Relaxed surfaces of Cr3B4 (Immm)

Miller indices refer to the conventional cell with roughly a = 3.0 Å, b = 3.0 Å, c = 13.0 Å. A slab's termination, or an adsorbate's site, needn't be the most stable one. Unless it was free, the lattice is the bulk crystal's, which may come from another functional.

A (112) slab (32 B and 24 Cr atoms), relaxed in RPBE:
56
Lattice="8.0279 0 0 3.7154 7.1302 0 0 0 21.1084" pbc="T T F"
B 2.394 0.236 7.188
B 8.265 3.801 7.188
B 6.258 1.38 7.32
B 4.101 4.945 7.32
B 7.707 2.202 7.54
Cr 1.769 2.26 7.535
B 5.55 5.767 7.54
Cr 7.641 5.825 7.535
Cr 5.928 3.534 7.732
Cr 3.772 7.099 7.732
B 3.668 3.361 7.766
B 9.54 6.926 7.766
Cr 4.208 1.25 7.881
Cr 10.08 4.815 7.881
B 8.655 1.621 9.114
B 6.499 5.186 9.114
B 4.628 2.812 9.266
B 10.5 6.377 9.266
Cr 2.27 0.14 9.365
Cr 8.141 3.705 9.365
Cr 6.431 1.454 9.607
Cr 4.275 5.019 9.607
B 0.163 0.084 9.829
Cr 2.541 2.737 9.769
B 6.035 3.649 9.829
Cr 8.412 6.302 9.769
B 4.145 1.266 9.976
B 10.016 4.832 9.976
B 7.073 3.071 11.133
B 4.916 6.636 11.133
B 5.182 0.688 11.279
Cr 8.677 1.601 11.339
B 3.026 4.253 11.279
Cr 6.52 5.166 11.339
Cr 4.786 2.884 11.502
Cr 10.658 6.449 11.502
Cr 3.076 0.632 11.743
Cr 8.947 4.197 11.743
B 6.589 1.525 11.842
B 4.433 5.09 11.842
B 2.562 2.716 11.995
B 8.434 6.282 11.995
Cr 7.009 3.087 13.228
Cr 4.853 6.652 13.228
B 7.549 0.977 13.342
B 5.393 4.542 13.342
Cr 5.289 0.803 13.376
Cr 3.133 4.368 13.376
Cr 1.42 2.077 13.573
B 3.511 2.135 13.568
Cr 7.292 5.643 13.573
B 9.382 5.7 13.568
B 4.96 2.957 13.788
B 10.831 6.522 13.788
B 2.952 0.536 13.921
B 8.823 4.101 13.921

A (112) slab with N added as an adsorbate (32 B, 24 Cr and 1 N atoms), relaxed in RPBE with the first 28 atoms held:
57
Lattice="8.0279 0 0 3.7154 7.1302 0 0 0 21.1084" pbc="T T F"
B 2.394 0.236 5.938
B 8.265 3.801 5.938
B 6.258 1.38 6.07
B 4.101 4.945 6.07
B 7.707 2.202 6.29
Cr 1.769 2.26 6.285
B 5.55 5.767 6.29
Cr 7.641 5.825 6.285
B 3.668 3.361 6.516
Cr 5.928 3.534 6.482
B 9.54 6.926 6.516
Cr 3.772 7.099 6.482
Cr 4.208 1.25 6.631
Cr 10.08 4.815 6.631
B 8.655 1.621 7.864
B 6.499 5.186 7.864
B 4.628 2.812 8.016
B 10.5 6.377 8.016
Cr 2.27 0.14 8.115
Cr 8.141 3.705 8.115
Cr 6.431 1.454 8.357
Cr 4.275 5.019 8.357
Cr 2.541 2.737 8.519
Cr 8.412 6.302 8.519
B 0.163 0.084 8.579
B 6.035 3.649 8.579
B 4.145 1.266 8.726
B 10.016 4.832 8.726
B 7.076 3.07 9.873
B 4.922 6.644 9.886
B 5.179 0.688 10.03
B 3.025 4.255 10.021
Cr 8.681 1.598 10.087
Cr 6.521 5.163 10.083
Cr 4.787 2.89 10.247
Cr 10.645 6.447 10.25
Cr 3.086 0.624 10.525
Cr 8.951 4.2 10.496
B 6.59 1.528 10.584
B 4.421 5.108 10.58
B 2.57 2.715 10.745
B 8.419 6.284 10.763
Cr 7.022 3.096 11.961
B 5.376 4.494 11.964
Cr 4.859 6.645 12.01
Cr 5.349 0.822 12.117
B 7.566 0.984 12.089
Cr 3.121 4.372 12.115
Cr 1.391 2.162 12.319
B 3.522 2.168 12.295
B 9.382 5.714 12.301
Cr 7.272 5.64 12.417
B 4.98 2.964 12.541
B 10.834 6.534 12.542
B 8.817 4.128 12.687
B 2.955 0.668 12.805
N 6.213 6.661 13.521

A (112) slab with O added as an adsorbate (32 B, 24 Cr and 1 O atoms), relaxed in RPBE with the first 28 atoms held:
57
Lattice="8.0279 0 0 3.7154 7.1302 0 0 0 21.1084" pbc="T T F"
B 2.394 0.236 5.938
B 8.265 3.801 5.938
B 6.258 1.38 6.07
B 4.101 4.945 6.07
B 7.707 2.202 6.29
Cr 1.769 2.26 6.285
B 5.55 5.767 6.29
Cr 7.641 5.825 6.285
B 3.668 3.361 6.516
Cr 5.928 3.534 6.482
B 9.54 6.926 6.516
Cr 3.772 7.099 6.482
Cr 4.208 1.25 6.631
Cr 10.08 4.815 6.631
B 8.655 1.621 7.864
B 6.499 5.186 7.864
B 4.628 2.812 8.016
B 10.5 6.377 8.016
Cr 2.27 0.14 8.115
Cr 8.141 3.705 8.115
Cr 6.431 1.454 8.357
Cr 4.275 5.019 8.357
Cr 2.541 2.737 8.519
Cr 8.412 6.302 8.519
B 0.163 0.084 8.579
B 6.035 3.649 8.579
B 4.145 1.266 8.726
B 10.016 4.832 8.726
B 7.072 3.069 9.882
B 4.918 6.638 9.878
B 5.18 0.68 10.034
B 3.029 4.254 10.019
Cr 8.676 1.599 10.084
Cr 6.519 5.165 10.065
Cr 4.788 2.864 10.26
Cr 10.65 6.457 10.253
Cr 3.07 0.625 10.531
Cr 8.94 4.201 10.486
B 6.596 1.524 10.589
B 4.446 5.089 10.58
B 2.543 2.717 10.73
B 8.416 6.273 10.746
Cr 7.02 3.097 11.979
Cr 4.851 6.663 11.961
B 7.546 0.981 12.097
Cr 3.165 4.377 12.103
B 5.422 4.557 12.088
Cr 5.281 0.773 12.161
B 3.511 2.188 12.18
B 9.443 5.649 12.228
Cr 1.429 2.072 12.346
Cr 7.339 5.638 12.381
B 4.961 2.975 12.531
B 10.844 6.518 12.538
B 8.846 4.095 12.675
B 2.914 0.607 12.887
O 3.91 0.021 13.657
